Relaxed structures from a DFT study of these cases:
- Al on Ga's site with added H near the interface of amorphous Al2O3 on amorphous InGaZnO4
- Al on Ga's site near the interface of amorphous Al2O3 on amorphous InGaZnO4

They can include metastable forms and reference structures, such as a clean host or a free molecule. Learned potentials proposed many of the starting structures, and made any amorphous part.

A periodic cell (Al53Ga19HIn20O158Zn20, net moment 1 μB), relaxed in r2SCAN:
271
Lattice="11 0 0 0 11 0 0 0 25.6374" pbc="T T T"
O 7.598 9.482 0.235
O 0.302 9.91 0.245
Ga 8.296 3.724 0.334
In 2.581 3.92 0.508
Zn 6.943 0.253 0.631
Zn 3.564 0.541 0.661
O 5.717 7.184 0.651
Ga 5.735 5.299 1.068
O 9.001 5.274 1.138
In 3.582 7.457 1.068
O 1.409 7.702 1.123
In 9.435 9.084 1.07
O 5.914 3.197 1.173
In 10.965 6.124 1.159
O 3.877 5.342 1.314
O 9.062 2.604 1.624
O 3.361 9.819 1.579
O 3.089 2.168 1.662
Zn 10.969 2.875 1.652
O 0.423 0.959 1.763
Zn 1.488 9.61 1.839
O 0.955 4.436 2.183
O 5.901 0.276 2.337
O 9.704 7.512 2.514
Ga 5.881 2.094 2.58
O 8.886 10.517 2.579
O 6.452 5.526 2.841
Zn 8.508 5.789 3.011
O 4.323 7.644 3.07
Ga 10.447 0.285 3.159
In 4.371 9.796 3.393
Ga 2.904 2.037 3.461
Zn 8.899 2.826 3.527
O 0.507 9.72 3.536
O 1.122 6.707 3.694
O 7.202 2.058 3.918
O 4.66 2.707 3.855
Zn 5.01 4.707 3.924
Ga 10.79 7.952 3.947
Ga 1.381 4.866 3.962
In 7.443 10.864 4.177
O 3.097 0.367 4.288
O 9.471 4.464 4.318
Zn 2.921 7.132 4.306
In 6.094 7.254 4.316
O 1.685 2.984 4.419
O 6.118 9.304 4.351
O 3.239 5.184 4.53
O 10.132 1.431 4.561
O 8.022 6.86 4.976
Zn 1.631 10.123 5.141
O 3.073 8.853 5.162
Ga 5.873 2.498 5.446
O 6.266 4.281 5.483
Zn 10.968 3.07 5.571
O 10.67 8.104 5.728
O 6.179 0.715 5.837
O 8.626 10.176 5.777
O 0.892 4.904 5.909
Zn 4.077 0.488 5.999
In 8.346 4.99 6.002
O 5.084 6.764 6.128
In 2.82 4.019 6.319
O 4.188 2.36 6.489
In 9.872 0.551 6.71
In 8.765 8.225 6.676
Zn 0.343 6.553 6.763
O 0.785 10.639 6.778
In 3.889 8.164 7.015
O 9.7 2.689 7.075
O 1.421 2.587 7.224
H 1.724 1.673 7.349
O 4.423 10.213 7.329
Zn 5.654 5.364 7.408
O 9.465 6.252 7.41
O 1.757 7.736 7.611
In 6.583 10.754 7.718
O 7.412 4.456 7.814
O 7.101 8.722 7.859
Al 0.86 9.287 7.934
O 3.988 4.449 7.989
O 8.499 0.454 8.36
Ga 4.369 2.637 8.481
O 10.231 8.903 8.504
O 6.069 1.844 8.55
In 8.052 2.599 8.58
In 0.166 3.166 8.877
Zn 8.475 5.585 9.041
O 3.393 1.137 9.128
O 4.176 8.326 9.124
Ga 3.904 10.255 9.175
O 5.911 6.107 9.294
O 1.953 9.782 9.27
O 10.933 1.157 9.428
Zn 2.241 7.648 9.642
O 9.385 3.905 9.707
In 6.3 8.155 9.707
O 5.708 10.393 9.876
Zn 1.661 0.577 9.956
O 1.695 3.922 10.017
Ga 9.996 7.943 10.083
O 4.55 3.385 10.347
O 8.317 7.109 10.254
In 9.391 0.207 10.417
Ga 4.695 5.257 10.36
O 0.494 6.956 10.426
Zn 5.992 1.343 10.516
O 7.931 1.714 10.66
O 3.189 6.374 10.777
Ga 2.896 2.987 11.172
O 9.763 9.375 11.293
O 2.138 1.389 11.622
In 1.235 5.343 11.623
In 9.127 3.026 11.751
O 3.383 9.326 11.809
O 5.418 5.907 12.037
Zn 7.503 6.36 11.985
Ga 4.21 7.485 11.983
O 5.895 8.453 12
O 5.181 1.222 12.247
O 10.958 3.682 12.282
Zn 5.025 10.316 12.288
O 10.074 1.022 12.511
O 2.842 4.181 12.548
O 8.094 4.645 12.477
Ga 0.892 1.254 12.937
Ga 9.802 8.927 13.09
O 8.3 7.777 13.257
Ga 2.283 9.119 13.292
Zn 4.352 4.865 13.443
O 0.543 8.274 13.419
O 3.236 7.347 13.514
Ga 5.94 2.01 13.679
O 0.615 5.607 13.661
O 7.808 2.199 13.752
Ga 6.681 8.462 13.798
O 1.493 10.756 13.849
O 5.868 3.812 14.04
Al 0.055 3.999 14.081
Al 7.719 4.087 14.1
O 6.262 10.219 14.064
O 0.831 2.406 14.334
O 9.512 9.98 14.565
Al 0.653 6.992 14.653
In 9.32 1.093 14.764
O 9.415 3.826 14.857
O 7.44 5.6 15.075
O 3.089 9.251 15.09
O 5.721 7.627 15.243
O 4.116 5.704 15.343
Al 3.63 7.526 15.323
O 5.332 1.461 15.384
O 10.203 7.261 15.605
Al 1.911 10.461 15.588
Al 6.191 10.941 15.674
O 3.056 3.393 15.791
O 1.968 6.788 15.765
Al 5.805 5.728 15.858
O 0.667 4.255 16.03
Al 8.643 6.513 16.05
Al 9.823 9.007 16.042
Al 1.386 2.509 16.064
Al 2.448 5.05 16.067
O 7.84 0.323 16.218
O 2.233 0.994 16.295
O 8.181 8.273 16.347
Al 4.592 2.777 16.396
O 0.461 9.69 16.362
O 10.507 1.879 16.496
Al 9.796 3.583 16.674
O 5.724 4.129 16.795
O 5.53 9.768 16.802
Al 6.514 8.242 16.944
O 8.059 2.831 17.24
O 8.927 5.168 17.202
O 3.956 7.678 17.291
O 6.644 6.415 17.39
Al 7.269 4.349 17.629
O 2.732 10.184 17.725
Al 7.897 1.169 17.77
O 2.516 5.208 17.843
Al 4.185 9.324 17.85
O 4.286 1.952 17.917
O 1.533 2.591 18.045
Al 2.632 1.063 18.135
Al 0.989 9.602 18.072
Al 2.724 6.88 18.32
O 10.318 3.532 18.495
O 6.481 0.554 18.641
Al 10.877 1.802 18.633
Al 1.157 4.311 18.648
O 1.373 7.963 18.553
O 10.188 9.113 18.559
O 6.756 8.525 18.721
O 0.859 0.221 18.828
O 9.312 0.835 18.767
O 0.126 5.763 18.891
Al 9.461 5.066 19.213
Al 7.21 6.811 19.16
O 7.473 4.759 19.339
O 8.948 6.853 19.34
Al 10.701 7.458 19.274
Al 5.115 1.537 19.462
O 4.556 9.359 19.636
Al 9.479 10.318 19.657
Al 6.383 9.992 19.791
O 3.332 0.916 19.888
O 3.456 6.748 19.935
O 1.884 4.25 20.347
O 0.446 1.934 20.443
O 5.995 2.818 20.449
O 5.952 6.405 20.355
O 7.993 10.194 20.515
Al 0.974 0.216 20.712
Al 4.843 7.779 20.738
Al 6.162 4.638 20.788
O 5.565 0.372 20.874
O 9.783 4.72 20.941
O 2.072 9.773 20.851
Al 3.758 10.497 20.937
O 0.117 7.492 21.004
Al 2.957 5.485 21.056
O 10.446 10.384 21.087
Al 1.302 3.006 21.48
O 6.201 8.791 21.465
O 4.384 4.585 21.637
Al 6.606 1.671 21.812
Al 0.064 5.795 21.811
Al 1.674 8.184 21.771
O 3.617 8.238 22.011
Al 7.597 9.621 22.137
O 8.279 2.348 22.245
O 1.83 6.284 22.157
O 7.203 4.864 22.3
Al 8.888 4.202 22.391
O 1.006 0.489 22.529
O 2.701 2.47 22.504
O 0.437 3.975 22.644
O 3.87 10.937 22.755
Al 4.152 3.383 22.921
Al 10.619 10.251 22.872
O 6.989 0.108 23.002
O 9.068 9.084 22.992
O 5.624 2.415 23.122
O 9.794 5.946 23.09
Al 2.476 0.865 23.304
O 0.78 8.87 23.276
O 5.038 6.431 23.611
Al 4.162 7.903 23.635
Al 6.597 5.761 23.711
Al 5.354 10.823 23.728
Al 9.291 7.47 23.765
Al 8.729 1.73 23.863
O 10.014 0.532 24.193
O 9.324 3.542 24.213
O 7.595 7.167 24.202
Al 0.109 3.932 24.34
O 5.377 9.122 24.251
O 4.071 3.463 24.695
O 2.844 8.04 24.765
O 2.156 0.546 24.965
Al 5.731 2.642 25.013
Al 1.059 8.391 25.008
O 6.711 4.604 25.094
O 5.205 0.808 25.214
O 7.518 1.943 25.162
O 1.018 5.142 25.216
O 10.284 7.662 25.228
Al 6.576 8.227 25.209
O 0.585 2.575 25.365
Al 0.455 0.74 25.52

A periodic cell (Al53Ga19HIn20O158Zn20, charge +1), relaxed in r2SCAN:
271
Lattice="11 0 0 0 11 0 0 0 25.6374" pbc="T T T"
O 7.559 9.47 0.23
O 0.258 9.904 0.239
Ga 8.275 3.719 0.321
In 2.55 3.92 0.504
Zn 6.905 0.236 0.654
Zn 3.526 0.525 0.659
O 5.691 7.182 0.677
Ga 5.669 5.283 1.063
O 8.957 5.285 1.114
In 3.551 7.49 1.068
O 1.371 7.704 1.13
In 9.397 9.072 1.05
O 5.833 3.194 1.173
In 10.933 6.118 1.152
O 3.817 5.366 1.31
O 9.05 2.615 1.619
Zn 10.954 2.87 1.646
O 3.331 9.812 1.598
O 3.078 2.172 1.657
O 0.392 0.948 1.753
Zn 1.456 9.63 1.827
O 0.912 4.441 2.184
O 5.824 0.249 2.356
O 9.655 7.511 2.508
O 8.808 10.545 2.519
Ga 5.776 2.081 2.567
O 6.364 5.508 2.85
Zn 8.444 5.765 2.965
Ga 10.38 0.27 3.116
O 4.261 7.691 3.078
Ga 2.839 1.986 3.451
Zn 8.843 2.812 3.52
O 0.424 9.7 3.507
In 4.267 9.866 3.484
O 1.066 6.675 3.714
O 7.13 2.05 3.844
O 4.595 2.637 3.907
Ga 10.754 7.945 3.931
Zn 4.975 4.639 3.967
Ga 1.325 4.834 3.98
In 7.383 10.887 4.15
O 2.913 0.339 4.224
In 6.004 7.28 4.213
O 9.368 4.477 4.271
Zn 2.872 7.086 4.292
O 1.63 2.975 4.373
O 10.099 1.412 4.538
O 6.021 9.354 4.475
O 3.203 5.154 4.577
O 7.906 6.803 4.883
O 2.963 8.801 5.149
Zn 1.592 10.148 5.064
Ga 5.784 2.384 5.501
O 6.184 4.207 5.521
O 8.729 10.039 5.548
Zn 0.12 2.893 5.667
O 10.595 8.065 5.721
O 0.842 4.865 5.931
In 8.26 4.919 5.948
O 6.75 0.922 6.039
O 5.101 6.799 6.097
In 2.799 4.009 6.382
In 8.576 8.131 6.433
In 9.764 0.487 6.569
O 4.204 2.315 6.585
Zn 0.261 6.521 6.714
O 0.788 10.628 6.767
In 3.972 8.302 6.902
Zn 2.832 0.903 7.051
O 9.735 2.55 7.089
O 1.525 2.453 7.166
Zn 5.657 5.358 7.346
O 9.341 6.28 7.338
O 4.225 10.39 7.293
O 1.672 7.714 7.611
In 6.479 10.786 7.729
O 7.425 4.367 7.796
O 7.061 8.747 7.773
Al 0.904 9.29 7.916
O 4.011 4.488 8.032
O 8.601 0.204 8.407
In 8.126 2.513 8.546
Ga 4.457 2.692 8.535
H 9.558 9.714 8.543
O 10.228 8.976 8.607
O 6.12 1.833 8.655
In 0.287 3.038 8.793
Zn 8.485 5.538 8.992
O 4.197 8.298 9.017
O 3.384 1.145 9.098
O 5.961 6.094 9.246
Ga 3.909 10.199 9.192
O 1.966 9.776 9.265
Zn 2.269 7.538 9.519
O 10.984 1.116 9.556
O 9.483 3.869 9.621
In 6.314 8.136 9.649
O 5.722 10.351 9.822
O 1.701 3.922 10.012
Zn 1.709 0.529 10.063
O 8.315 7.083 10.23
Ga 9.977 7.893 10.245
Ga 4.705 5.271 10.3
O 4.561 3.399 10.371
O 0.492 6.94 10.395
In 9.454 0.255 10.603
Zn 6.056 1.294 10.561
O 7.987 1.733 10.646
O 3.207 6.386 10.734
Ga 2.895 3.024 11.181
O 9.751 9.36 11.368
In 1.226 5.343 11.629
O 2.206 1.407 11.669
In 9.174 3.108 11.683
O 3.399 9.344 11.783
O 5.421 5.909 11.989
Zn 7.458 6.372 11.99
Ga 4.226 7.492 11.957
O 5.915 8.45 11.98
O 5.219 1.196 12.248
O 10.998 3.663 12.293
Zn 5.008 10.302 12.387
O 2.837 4.224 12.549
O 8.123 4.673 12.459
O 10.102 1.022 12.561
Ga 0.928 1.271 12.963
Ga 9.804 8.93 13.196
O 8.303 7.772 13.263
Ga 2.291 9.107 13.28
Zn 4.364 4.885 13.431
O 0.549 8.274 13.425
O 3.249 7.349 13.482
O 0.555 5.633 13.646
Ga 5.957 2.019 13.68
O 7.819 2.201 13.738
Ga 6.688 8.451 13.812
O 1.519 10.752 13.833
O 5.884 3.825 13.992
Al 0.062 4.008 14.105
Al 7.736 4.091 14.081
O 6.256 10.208 14.066
O 0.851 2.421 14.345
Al 0.635 6.998 14.673
O 9.515 9.979 14.658
In 9.31 1.096 14.79
O 9.415 3.822 14.855
O 7.443 5.605 15.054
O 3.122 9.255 15.06
O 5.711 7.621 15.23
O 4.12 5.703 15.324
Al 3.641 7.525 15.309
O 5.32 1.461 15.365
O 10.206 7.275 15.65
Al 1.943 10.462 15.575
O 1.98 6.788 15.74
Al 6.177 10.941 15.678
O 3.057 3.397 15.789
Al 5.808 5.719 15.845
O 0.671 4.267 16.014
Al 8.638 6.516 16.048
Al 1.391 2.514 16.072
Al 2.454 5.053 16.064
O 7.815 0.338 16.221
Al 9.832 9.013 16.185
O 2.244 0.999 16.285
O 8.159 8.264 16.345
O 0.514 9.678 16.339
Al 4.586 2.77 16.393
O 10.505 1.883 16.492
Al 9.777 3.58 16.678
O 5.726 4.117 16.765
O 5.524 9.76 16.796
Al 6.5 8.23 16.946
O 8.05 2.83 17.245
O 8.911 5.164 17.194
O 3.945 7.677 17.285
O 6.623 6.402 17.383
Al 7.254 4.349 17.628
O 2.751 10.192 17.716
Al 7.876 1.171 17.778
O 2.506 5.212 17.837
O 4.286 1.955 17.914
Al 4.192 9.317 17.858
O 1.528 2.589 18.037
Al 1.022 9.609 18.044
Al 2.636 1.066 18.13
Al 2.715 6.882 18.321
O 10.14 9.11 18.426
O 10.311 3.528 18.488
O 1.358 7.971 18.547
O 6.464 0.546 18.642
Al 10.868 1.795 18.626
Al 1.147 4.311 18.643
O 6.731 8.513 18.72
O 0.85 0.209 18.812
O 9.302 0.824 18.751
O 0.11 5.761 18.864
Al 9.446 5.066 19.202
Al 7.19 6.799 19.16
Al 10.687 7.451 19.24
O 7.455 4.765 19.336
O 8.934 6.859 19.318
Al 5.104 1.536 19.465
O 4.542 9.355 19.641
Al 9.462 10.294 19.616
Al 6.367 9.983 19.796
O 3.324 0.917 19.881
O 3.436 6.745 19.936
O 1.858 4.246 20.342
O 0.43 1.919 20.429
O 5.977 2.819 20.45
O 5.933 6.402 20.36
O 7.986 10.175 20.5
Al 0.958 0.2 20.697
Al 4.824 7.775 20.744
Al 6.139 4.636 20.796
O 2.067 9.77 20.842
O 5.553 0.37 20.876
O 9.759 4.723 20.927
Al 3.747 10.502 20.936
O 0.099 7.493 20.972
O 10.442 10.335 21.042
Al 2.931 5.481 21.056
Al 1.271 2.999 21.473
O 6.181 8.793 21.465
O 4.358 4.581 21.641
Al 6.583 1.673 21.816
Al 0.034 5.799 21.797
Al 1.654 8.179 21.762
O 3.593 8.221 22.014
Al 7.58 9.621 22.131
O 8.255 2.345 22.245
O 1.796 6.279 22.151
O 7.18 4.857 22.304
Al 8.871 4.199 22.386
O 0.972 0.472 22.513
O 2.667 2.459 22.499
O 0.393 3.961 22.634
Al 10.592 10.234 22.848
O 3.848 10.934 22.752
Al 4.118 3.373 22.919
O 6.973 0.105 23.005
O 9.046 9.076 22.982
O 5.592 2.406 23.125
O 9.766 5.945 23.076
Al 2.442 0.85 23.296
O 0.752 8.858 23.265
O 5.013 6.428 23.636
Al 4.13 7.897 23.639
Al 6.57 5.749 23.718
Al 5.332 10.818 23.731
Al 9.259 7.462 23.759
Al 8.689 1.717 23.864
O 9.983 0.524 24.179
O 9.293 3.537 24.216
O 7.567 7.158 24.205
Al 0.081 3.919 24.333
O 5.343 9.116 24.254
O 4.034 3.46 24.691
O 2.81 8.044 24.767
O 2.12 0.525 24.957
Al 5.693 2.635 25.016
Al 1.024 8.386 25.004
O 6.674 4.593 25.104
O 5.178 0.798 25.223
O 7.484 1.94 25.175
O 0.982 5.133 25.212
O 10.253 7.653 25.222
Al 6.538 8.212 25.209
O 0.562 2.565 25.358
Al 0.417 0.732 25.503

A periodic cell (Al53Ga19HIn20O158Zn20, charge +1), relaxed in r2SCAN:
271
Lattice="11 0 0 0 11 0 0 0 25.6374" pbc="T T T"
O 7.566 9.47 0.234
Ga 8.28 3.679 0.308
O 0.266 9.905 0.252
In 2.572 3.938 0.494
Zn 6.872 0.225 0.625
Zn 3.551 0.531 0.66
O 5.702 7.175 0.664
O 8.966 5.266 1.042
Ga 5.697 5.289 1.071
In 10.932 6.099 1.08
In 3.567 7.492 1.097
In 9.402 9.078 1.05
O 5.883 3.204 1.187
O 1.365 7.707 1.152
O 3.843 5.366 1.332
O 3.083 2.192 1.625
O 9.067 2.615 1.639
O 3.367 9.792 1.576
Zn 10.974 2.865 1.655
O 0.414 0.936 1.769
Zn 1.494 9.672 1.819
O 0.907 4.465 2.176
O 5.812 0.259 2.303
O 9.658 7.46 2.478
Ga 5.851 2.07 2.575
O 8.87 10.47 2.607
O 6.425 5.542 2.862
Zn 8.46 5.694 2.894
O 4.348 7.692 3.094
Ga 10.428 0.26 3.155
Ga 2.898 2.022 3.422
In 4.368 9.871 3.436
O 0.499 9.69 3.538
Zn 8.883 2.796 3.553
O 1.169 6.687 3.757
Ga 10.852 7.92 3.777
O 7.182 2 3.864
O 4.647 2.659 3.884
Zn 5.035 4.66 3.978
Ga 1.368 4.84 3.963
O 3.001 0.355 4.141
O 9.344 4.514 4.246
O 1.648 2.971 4.339
Zn 2.989 7.085 4.349
In 6.086 7.309 4.29
In 7.509 10.873 4.281
O 6.102 9.38 4.458
O 10.1 1.388 4.568
O 3.239 5.133 4.558
O 7.929 6.893 5.105
Zn 1.756 10.236 5.066
O 3.051 8.829 5.154
Ga 5.794 2.383 5.501
O 6.224 4.199 5.528
Zn 0.133 2.834 5.634
O 10.606 8.018 5.621
O 8.828 10.02 5.719
H 10.87 8.933 5.84
O 0.857 4.854 5.918
O 6.684 0.886 6.048
In 8.292 4.962 5.965
O 5.052 6.793 6.104
In 2.803 3.982 6.347
O 4.207 2.327 6.57
In 8.603 8.175 6.731
O 0.721 10.424 6.69
In 9.815 0.476 6.802
Zn 0.348 6.479 6.825
In 3.967 8.309 6.961
Zn 2.888 0.919 7.099
O 1.521 2.385 7.119
O 9.737 2.601 7.075
Zn 5.644 5.379 7.375
O 9.458 6.264 7.38
O 4.174 10.4 7.37
O 1.717 7.718 7.606
O 7.439 4.447 7.815
O 6.933 8.784 7.839
In 6.391 10.841 7.794
O 3.97 4.502 8.008
Al 0.864 9.254 8.025
O 8.424 0.388 8.412
O 10.201 8.866 8.478
In 8.069 2.568 8.558
Ga 4.406 2.739 8.556
O 6.056 1.901 8.666
In 0.261 3.038 8.744
Zn 8.559 5.524 9.035
O 3.34 1.191 9.126
O 4.159 8.306 9.079
O 10.92 1.031 9.307
O 5.903 6.108 9.27
O 1.931 9.793 9.325
Ga 3.85 10.198 9.29
Zn 2.258 7.493 9.543
O 9.483 3.839 9.643
In 6.282 8.138 9.717
O 5.649 10.406 9.898
Zn 1.62 0.587 10.018
O 1.669 3.889 9.992
Ga 9.982 7.923 10.08
O 8.312 7.077 10.211
In 9.377 0.201 10.424
O 4.53 3.419 10.395
Ga 4.705 5.279 10.364
O 0.476 6.912 10.368
Zn 6.011 1.364 10.585
O 7.94 1.731 10.66
O 3.19 6.366 10.778
Ga 2.863 3.011 11.187
O 9.744 9.353 11.272
O 2.147 1.396 11.641
In 1.183 5.326 11.613
In 9.164 3.032 11.712
O 3.392 9.352 11.785
O 5.422 5.922 12.034
Zn 7.51 6.361 11.985
Ga 4.209 7.498 11.977
O 5.898 8.461 11.974
O 5.166 1.228 12.273
O 10.987 3.643 12.294
O 10.087 0.999 12.418
O 8.121 4.644 12.446
Zn 5.013 10.323 12.355
O 2.803 4.206 12.559
Ga 0.874 1.246 12.936
Ga 9.797 8.945 13.084
O 8.295 7.789 13.23
Ga 2.275 9.122 13.277
Zn 4.34 4.866 13.436
O 0.531 8.28 13.395
O 3.225 7.363 13.491
O 0.524 5.624 13.627
Ga 5.948 2.018 13.694
O 7.816 2.192 13.736
Ga 6.682 8.458 13.801
O 1.492 10.753 13.837
O 5.878 3.824 14.001
Al 0.041 3.997 14.1
Al 7.726 4.095 14.075
O 6.246 10.214 14.063
O 0.757 2.365 14.351
Al 0.62 6.996 14.636
O 9.503 10.003 14.555
In 9.31 1.113 14.796
O 9.395 3.812 14.861
O 7.436 5.614 15.042
O 3.085 9.254 15.071
O 5.705 7.628 15.224
O 4.106 5.706 15.32
Al 3.615 7.527 15.311
O 5.326 1.466 15.383
O 10.181 7.276 15.6
Al 1.909 10.459 15.587
O 1.952 6.781 15.722
Al 6.176 10.941 15.679
O 3.042 3.392 15.77
Al 5.8 5.729 15.834
O 0.661 4.257 15.987
Al 8.621 6.522 16.049
Al 9.805 9.021 16.044
Al 1.369 2.508 16.067
Al 2.436 5.051 16.052
O 7.824 0.323 16.221
O 2.222 0.998 16.285
O 8.155 8.289 16.322
O 0.449 9.696 16.346
Al 4.572 2.778 16.395
O 10.486 1.882 16.52
Al 9.761 3.58 16.683
O 5.711 4.131 16.768
O 5.507 9.764 16.795
Al 6.496 8.243 16.94
O 8.035 2.83 17.244
O 8.905 5.168 17.19
O 3.932 7.674 17.277
O 6.636 6.417 17.368
Al 7.245 4.351 17.625
O 2.715 10.181 17.704
Al 7.873 1.167 17.779
O 2.491 5.211 17.826
Al 4.165 9.319 17.848
O 4.266 1.958 17.913
O 1.516 2.597 18.033
Al 2.612 1.062 18.13
Al 0.971 9.603 18.059
Al 2.705 6.878 18.32
O 10.302 3.537 18.491
O 1.353 7.964 18.541
O 10.166 9.114 18.536
O 6.454 0.548 18.636
Al 10.856 1.8 18.625
Al 1.143 4.312 18.653
O 6.733 8.521 18.714
O 0.845 0.221 18.816
O 9.29 0.833 18.768
O 0.111 5.763 18.891
Al 9.443 5.069 19.211
Al 7.19 6.808 19.156
O 7.449 4.767 19.331
O 8.93 6.856 19.324
Al 10.684 7.459 19.267
Al 5.091 1.537 19.458
O 4.532 9.355 19.633
Al 9.457 10.311 19.649
Al 6.359 9.987 19.79
O 3.314 0.912 19.878
O 3.434 6.746 19.933
O 1.873 4.242 20.341
O 0.43 1.929 20.43
O 5.969 2.821 20.439
O 5.93 6.408 20.353
O 7.971 10.185 20.508
Al 0.953 0.211 20.705
Al 4.819 7.777 20.743
Al 6.138 4.641 20.786
O 2.053 9.77 20.847
O 5.546 0.373 20.874
O 9.755 4.721 20.936
Al 3.736 10.497 20.932
O 0.093 7.492 20.999
Al 2.935 5.484 21.057
O 10.428 10.373 21.076
Al 1.288 2.996 21.472
O 6.173 8.796 21.467
O 4.364 4.588 21.638
Al 6.58 1.675 21.801
Al 0.038 5.79 21.806
Al 1.651 8.179 21.77
O 3.589 8.225 22.018
Al 7.578 9.618 22.132
O 8.252 2.336 22.23
O 1.802 6.278 22.154
O 7.181 4.857 22.296
Al 8.865 4.187 22.383
O 0.98 0.487 22.524
O 2.681 2.462 22.505
O 0.41 3.96 22.628
O 3.847 10.93 22.749
Al 4.131 3.38 22.916
Al 10.598 10.242 22.863
O 6.98 0.108 23.007
O 9.046 9.073 22.985
O 5.603 2.415 23.117
O 9.776 5.934 23.092
Al 2.452 0.854 23.304
O 0.763 8.869 23.279
O 5.019 6.435 23.626
Al 4.13 7.898 23.644
Al 6.572 5.748 23.711
Al 5.333 10.821 23.717
Al 8.684 1.696 23.845
Al 9.264 7.458 23.753
O 9.984 0.514 24.187
O 9.3 3.514 24.195
O 7.572 7.155 24.201
Al 0.085 3.897 24.321
O 5.347 9.122 24.257
O 4.052 3.477 24.688
O 2.816 8.029 24.785
O 2.129 0.522 24.966
Al 5.709 2.657 25.01
Al 1.038 8.394 25.014
O 6.671 4.579 25.086
O 5.179 0.815 25.198
O 7.495 1.935 25.171
O 1.007 5.115 25.182
O 10.261 7.659 25.217
Al 6.546 8.211 25.202
O 0.554 2.556 25.365
Al 0.424 0.732 25.508
